Relaxed structures: Pm-3m CuAu3(100) on Fd-3m ZnGa2O4(100)

2 cells of CuAu3(100) on 1 of ZnGa2O4(100), with [01-1] along [011]; the film is strained by +4.1% and +4.1% in the plane and −6.1% along its normal. The learned potential PET-MAD placed the film on the substrate, for up to three pairs of terminations. DFT then relaxed up to 6 Å on each side of the interface, with the rest of the substrate held and the rest of the film rigid, and the same atoms of each slab alone.

The interface (18 Au, 6 Cu, 18 Ga, 36 O and 9 Zn atoms), relaxed in r2SCAN+rVV10:
87
Lattice="5.8848 0 0 0 5.8848 0 0 0 43.2" pbc="T T F"
O 1.332 3.342 6.673
Ga 5.814 4.226 7.145
O 4.409 5.254 7.061
Zn 2.412 2.984 8.141
Ga 4.343 5.882 8.862
O 5.83 1.241 8.991
O 2.846 1.336 9.079
O 0.041 4.487 9.077
O 2.821 4.586 9.217
Ga 1.335 0.024 9.307
Zn 5.871 2.815 10.143
O 4.246 0.009 11.023
O 1.597 0.03 11.185
Ga 2.969 1.47 11.174
Ga 2.954 4.426 11.175
O 1.618 2.926 11.259
O 4.271 2.94 11.258
Zn 5.804 0 12.219
O 2.942 1.605 13.154
Ga 1.471 2.942 13.249
Ga 4.414 2.942 13.249
O 2.942 4.279 13.154
O 0 1.605 13.344
O 0 4.279 13.344
Zn 2.942 0 14.289
O 1.337 2.942 15.234
O 4.548 2.942 15.234
Ga 0 1.471 15.329
Ga 0 4.414 15.329
O 1.337 0 15.424
O 4.548 0 15.424
Zn 2.942 2.942 16.37
O 0 1.337 17.315
O 0 4.548 17.315
Ga 1.471 0 17.41
Ga 4.414 0 17.41
O 2.942 1.337 17.505
O 2.942 4.548 17.505
Zn 0 2.942 18.45
O 1.605 0 19.396
O 4.279 0 19.396
Ga 2.942 1.471 19.491
Ga 2.942 4.414 19.491
O 1.605 2.942 19.586
O 4.279 2.942 19.586
Zn 0.003 5.826 20.532
O 2.948 1.626 21.461
O 2.949 4.262 21.474
O 0 1.595 21.599
Ga 4.416 2.939 21.57
Ga 1.462 2.96 21.582
O 5.864 4.244 21.706
Zn 3.072 0.011 22.532
Ga 0.025 1.347 23.504
O 1.294 2.847 23.57
O 4.537 2.849 23.627
O 1.42 5.827 23.613
O 4.62 0.002 23.713
Ga 5.789 4.367 23.791
Zn 2.896 2.765 24.762
Ga 2.085 5.396 25.36
O 0.382 4.634 25.619
O 2.219 1.288 25.91
Au 3.453 4.101 26.945
Au 0.197 1.352 27.088
Cu 3.475 1.315 27.361
Cu 0.239 3.998 27.367
Au 1.834 5.619 28.973
Au 4.778 5.633 29.03
Au 1.837 2.706 29.069
Au 4.755 2.696 29.139
Au 0.395 1.191 30.944
Cu 3.294 1.2 30.912
Cu 0.371 4.181 30.892
Au 3.308 4.193 30.923
Au 1.854 2.689 32.799
Au 4.799 2.688 32.799
Au 1.856 5.631 32.799
Au 4.797 5.631 32.799
Au 0.385 1.214 34.667
Cu 3.331 1.221 34.721
Cu 0.389 4.163 34.721
Au 3.327 4.157 34.667
Au 1.859 2.687 36.511
Au 4.806 2.691 36.511
Au 1.864 5.634 36.511
Au 4.801 5.629 36.511

The strained slab of Pm-3m CuAu3(100) alone (18 Au and 6 Cu atoms), relaxed in r2SCAN+rVV10:
24
Lattice="5.8848 0 0 0 5.8848 0 0 0 23.04" pbc="T T F"
Au 0.247 1.325 6.856
Au 3.471 3.987 6.855
Cu 3.435 1.292 7.091
Cu 0.282 4.025 7.091
Au 1.859 5.6 8.56
Au 1.857 2.658 8.759
Au 4.8 5.6 8.761
Au 4.801 2.658 8.95
Au 0.442 1.13 10.648
Cu 3.294 1.153 10.627
Cu 0.421 4.164 10.627
Au 3.273 4.184 10.649
Au 1.856 2.659 12.514
Au 4.8 2.658 12.514
Au 1.858 5.601 12.514
Au 4.798 5.601 12.514
Au 0.386 1.184 14.382
Cu 3.333 1.191 14.436
Cu 0.39 4.133 14.436
Au 3.329 4.127 14.382
Au 1.86 2.656 16.226
Au 4.808 2.661 16.225
Au 1.865 5.604 16.225
Au 4.803 5.599 16.226

The interface (18 Au, 6 Cu, 18 Ga, 36 O and 9 Zn atoms), relaxed in r2SCAN+rVV10:
87
Lattice="5.8848 0 0 0 5.8848 0 0 0 43.2" pbc="T T F"
O 1.43 2.676 6.645
O 4.224 3.878 6.664
Ga 5.842 3.439 7.007
Zn 2.922 2.997 7.7
O 5.827 1.24 8.802
O 0.058 4.543 8.753
O 2.95 1.308 8.926
Ga 1.42 0.058 9.005
O 2.896 4.616 9.008
Ga 4.431 5.833 8.951
Zn 0.006 2.873 9.931
O 1.605 0.027 10.938
O 4.273 5.873 10.91
Ga 2.963 1.48 10.963
Ga 2.927 4.418 10.982
O 1.61 2.937 11.06
O 4.279 2.945 11.057
Zn 5.872 0.001 12.046
O 2.942 1.605 12.958
O 2.942 4.279 12.958
O 0 1.605 13.148
Ga 1.471 2.942 13.053
Ga 4.414 2.942 13.053
O 0 4.279 13.148
Zn 2.942 0 14.093
O 1.337 2.942 15.039
O 4.548 2.942 15.039
Ga 0 1.471 15.134
Ga 0 4.414 15.134
O 1.337 0 15.229
O 4.548 0 15.229
Zn 2.942 2.942 16.174
O 0 1.337 17.119
O 0 4.548 17.119
Ga 1.471 0 17.214
Ga 4.414 0 17.214
O 2.942 1.337 17.309
O 2.942 4.548 17.309
Zn 0 2.942 18.255
O 1.605 0 19.2
O 4.279 0 19.2
Ga 2.942 1.471 19.295
Ga 2.942 4.414 19.295
O 1.605 2.942 19.39
O 4.279 2.942 19.39
Zn 0.001 0.056 20.324
O 2.94 1.611 21.29
O 2.94 4.275 21.28
Ga 1.464 2.926 21.372
Ga 4.409 2.943 21.362
O 0.007 4.284 21.381
O 5.872 1.631 21.504
Zn 3.03 5.884 22.415
Ga 5.875 4.514 23.281
O 1.273 3.017 23.366
O 4.536 3.041 23.377
O 1.365 0.02 23.536
O 4.641 0.004 23.504
Ga 5.79 1.516 23.561
Zn 2.9 3.057 24.513
Ga 1.855 0.274 25.371
O 3.223 1.449 25.518
O 2.367 4.442 25.816
Au 0.164 1.801 26.253
Au 4.291 4.193 26.964
Cu 1.012 4.133 27.201
Cu 3.81 1.337 27.324
Au 5.519 5.803 28.84
Au 2.515 2.811 29
Au 5.505 2.778 28.953
Au 2.498 5.704 28.951
Cu 4.017 1.309 30.738
Au 1.04 1.314 30.812
Cu 1.035 4.285 30.804
Au 4.036 4.295 30.826
Au 2.523 2.804 32.68
Au 5.468 2.804 32.681
Au 2.525 5.747 32.681
Au 5.466 5.747 32.68
Au 1.054 1.33 34.549
Au 3.996 4.272 34.549
Cu 4 1.337 34.602
Cu 1.058 4.279 34.602
Au 2.528 2.802 36.393
Au 5.475 2.807 36.392
Au 2.533 5.749 36.392
Au 5.47 5.745 36.393

The interface (18 Au, 6 Cu, 18 Ga, 36 O and 9 Zn atoms), relaxed in r2SCAN+rVV10:
87
Lattice="5.8848 0 0 0 5.8848 0 0 0 44.8" pbc="T T F"
O 1.43 2.676 7.255
O 4.224 3.878 7.274
Ga 5.842 3.439 7.617
Zn 2.922 2.997 8.31
O 5.827 1.24 9.412
O 0.058 4.543 9.363
O 2.95 1.308 9.536
Ga 1.42 0.058 9.615
O 2.896 4.616 9.618
Ga 4.431 5.833 9.56
Zn 0.006 2.873 10.541
O 1.605 0.027 11.548
O 4.273 5.873 11.52
Ga 2.963 1.48 11.573
Ga 2.927 4.418 11.591
O 1.61 2.937 11.67
O 4.279 2.945 11.667
Zn 5.872 0.001 12.656
O 2.942 1.605 13.568
O 2.942 4.279 13.568
Ga 1.471 2.942 13.663
Ga 4.414 2.942 13.663
O 0 1.605 13.758
O 0 4.279 13.758
Zn 2.942 0 14.703
O 1.337 2.942 15.648
O 4.548 2.942 15.648
Ga 0 1.471 15.743
Ga 0 4.414 15.743
O 1.337 0 15.838
O 4.548 0 15.838
Zn 2.942 2.942 16.784
O 0 1.337 17.729
O 0 4.548 17.729
Ga 1.471 0 17.824
Ga 4.414 0 17.824
O 2.942 1.337 17.919
O 2.942 4.548 17.919
Zn 0 2.942 18.864
O 1.605 0 19.81
O 4.279 0 19.81
Ga 2.942 1.471 19.905
Ga 2.942 4.414 19.905
O 1.605 2.942 20
O 4.279 2.942 20
Zn 0 0.01 20.925
O 2.947 1.604 21.905
O 2.942 4.284 21.903
O 0.011 1.618 22.042
Ga 1.487 2.93 21.987
Ga 4.414 2.955 21.972
O 0.037 4.267 22.009
Zn 2.982 0.006 23.098
Ga 0.009 4.457 23.94
Ga 5.808 1.441 23.992
O 1.269 2.944 24.008
O 4.583 2.979 23.962
O 4.665 5.846 24.039
O 1.325 0.03 24.272
Zn 2.951 2.983 25.15
O 3.381 1.354 25.986
Ga 2.002 0.185 26.132
O 2.627 4.372 26.382
Au 0.751 1.253 27.979
Au 0.866 4.157 28.09
Au 3.844 1.406 28.18
Au 3.988 4.295 28.188
Au 2.345 5.732 29.937
Cu 2.354 2.774 29.952
Au 5.376 2.76 30
Cu 5.324 5.723 29.968
Au 3.853 1.313 31.81
Au 0.929 4.259 31.841
Au 3.853 4.258 31.845
Au 0.922 1.302 31.85
Cu 2.387 2.787 33.716
Au 5.336 2.787 33.699
Au 2.393 5.729 33.699
Cu 5.329 5.729 33.716
Au 0.921 1.311 35.596
Au 3.865 1.314 35.597
Au 0.923 4.257 35.597
Au 3.864 4.254 35.596
Cu 2.395 2.785 37.268
Cu 5.337 5.727 37.268
Au 5.34 2.787 37.512
Au 2.397 5.73 37.512

The strained slab of Pm-3m CuAu3(100) alone (18 Au and 6 Cu atoms), relaxed in r2SCAN+rVV10:
24
Lattice="5.8848 0 0 0 5.8848 0 0 0 22.4" pbc="T T F"
Au 0.958 1.323 6.504
Au 3.898 1.322 6.503
Au 0.955 4.264 6.503
Au 3.901 4.266 6.504
Cu 2.425 2.796 8.295
Au 5.367 2.792 8.347
Au 2.425 5.734 8.347
Cu 5.367 5.738 8.295
Au 0.953 1.322 10.215
Au 3.894 1.325 10.214
Au 0.952 4.267 10.214
Au 3.896 4.265 10.215
Cu 2.419 2.795 12.101
Au 5.367 2.795 12.084
Au 2.425 5.737 12.084
Cu 5.361 5.737 12.101
Au 0.953 1.319 13.981
Au 3.897 1.322 13.982
Au 0.955 4.265 13.982
Au 3.896 4.262 13.981
Cu 2.426 2.793 15.653
Cu 5.369 5.735 15.653
Au 5.372 2.795 15.896
Au 2.429 5.738 15.896
